Relaxed surfaces of WGeAs (C2/m)

Miller indices refer to the conventional cell with roughly a = 9.3 Å, b = 3.3 Å, c = 7.7 Å, beta = 120.1°. A slab's termination, or an adsorbate's site, needn't be the most stable one. Unless it was free, the lattice is the bulk crystal's, which may come from another functional.

A (20-1) slab (4 As, 4 Ge and 4 W atoms), relaxed in r2SCAN:
12
Lattice="3.304 0 0 1.652 6.6853 0 0 0 22.1767" pbc="T T F"
Ge 3.304 0.917 7.535
As 1.652 3.972 7.541
W 3.304 5.76 8.325
W 1.652 1.92 9.313
As 3.304 3.756 9.898
Ge 1.652 6.661 10.219
Ge 1.652 1.58 11.957
As 3.304 4.486 12.279
W 1.652 6.322 12.864
W 3.304 2.481 13.852
Ge 1.652 0.64 14.642
As 1.652 4.27 14.636

A (20-1) slab with H added as an adsorbate (8 As, 8 Ge, 1 H and 8 W atoms), relaxed in r2SCAN with the first 12 atoms held:
25
Lattice="6.6081 0 0 1.652 6.6853 0 0 0 22.1767" pbc="T T F"
Ge 3.304 0.917 6.285
Ge 6.608 0.917 6.285
As 1.652 3.972 6.291
As 4.956 3.972 6.291
W 3.304 5.76 7.075
W 6.608 5.76 7.075
W 1.652 1.92 8.063
W 4.956 1.92 8.063
As 3.304 3.756 8.648
As 6.608 3.756 8.648
Ge 1.652 6.661 8.969
Ge 4.956 6.661 8.969
Ge 1.654 1.565 10.673
Ge 4.962 1.577 10.706
As 3.306 4.473 11.032
As 6.616 4.486 11.025
W 1.661 6.316 11.632
W 4.955 6.317 11.622
W 3.304 2.437 12.6
W 6.619 2.451 12.593
As 1.654 4.227 13.349
Ge 4.96 0.62 13.403
As 4.963 4.242 13.381
Ge 1.656 0.581 13.477
H 1.654 0.044 14.913

A (20-1) slab with H added as an adsorbate (8 As, 8 Ge, 1 H and 8 W atoms), relaxed in r2SCAN with the first 12 atoms held:
25
Lattice="6.6081 0 0 1.652 6.6853 0 0 0 22.1767" pbc="T T F"
Ge 3.304 0.917 6.285
Ge 6.608 0.917 6.285
As 1.652 3.972 6.291
As 4.956 3.972 6.291
W 3.304 5.76 7.075
W 6.608 5.76 7.075
W 1.652 1.92 8.063
W 4.956 1.92 8.063
As 3.304 3.756 8.648
As 6.608 3.756 8.648
Ge 1.652 6.661 8.969
Ge 4.956 6.661 8.969
Ge 1.656 1.584 10.716
Ge 4.97 1.586 10.715
As 6.611 4.494 11.027
As 3.317 4.495 11.056
W 1.657 6.325 11.593
W 4.969 6.335 11.624
W 6.616 2.498 12.601
W 3.312 2.508 12.655
Ge 1.625 0.66 13.336
Ge 5.003 0.668 13.346
As 1.623 4.308 13.403
As 5.001 4.303 13.431
H 3.308 2.481 14.376

A (20-1) slab with N added as an adsorbate (8 As, 8 Ge, 1 N and 8 W atoms), relaxed in r2SCAN with the first 12 atoms held:
25
Lattice="6.6081 0 0 1.652 6.6853 0 0 0 22.1767" pbc="T T F"
Ge 3.304 0.917 6.285
Ge 6.608 0.917 6.285
As 1.652 3.972 6.291
As 4.956 3.972 6.291
W 3.304 5.76 7.075
W 6.608 5.76 7.075
W 1.652 1.92 8.063
W 4.956 1.92 8.063
As 3.304 3.756 8.648
As 6.608 3.756 8.648
Ge 1.652 6.661 8.969
Ge 4.956 6.661 8.969
Ge 1.686 1.545 10.626
Ge 4.934 1.542 10.632
As 6.604 4.439 11.103
As 3.273 4.469 11.144
W 1.578 6.384 11.605
W 4.986 6.332 11.661
W 3.244 2.366 12.605
W 6.686 2.351 12.572
As 4.983 4.105 13.401
Ge 4.983 0.617 13.5
Ge 1.667 0.157 13.572
N 1.641 2.287 13.676
As 1.433 5.519 14.279

A (20-1) slab (8 As, 8 Ge and 8 W atoms), relaxed in r2SCAN with the first 12 atoms held:
24
Lattice="6.6081 0 0 1.652 6.6853 0 0 0 22.1767" pbc="T T F"
Ge 3.304 0.917 6.285
Ge 6.608 0.917 6.285
As 1.652 3.972 6.291
As 4.956 3.972 6.291
W 3.304 5.76 7.075
W 6.608 5.76 7.075
W 1.652 1.92 8.063
W 4.956 1.92 8.063
As 3.304 3.756 8.648
As 6.608 3.756 8.648
Ge 1.652 6.661 8.969
Ge 4.956 6.661 8.969
Ge 1.697 1.57 10.648
Ge 4.909 1.601 10.686
As 3.255 4.444 11.14
As 6.634 4.451 11.071
W 4.984 6.318 11.639
W 1.617 6.428 11.555
W 3.217 2.298 12.589
W 6.66 2.349 12.587
As 4.917 4.095 13.351
Ge 5.013 0.536 13.506
Ge 1.597 0.442 13.569
As 1.59 5.268 13.97
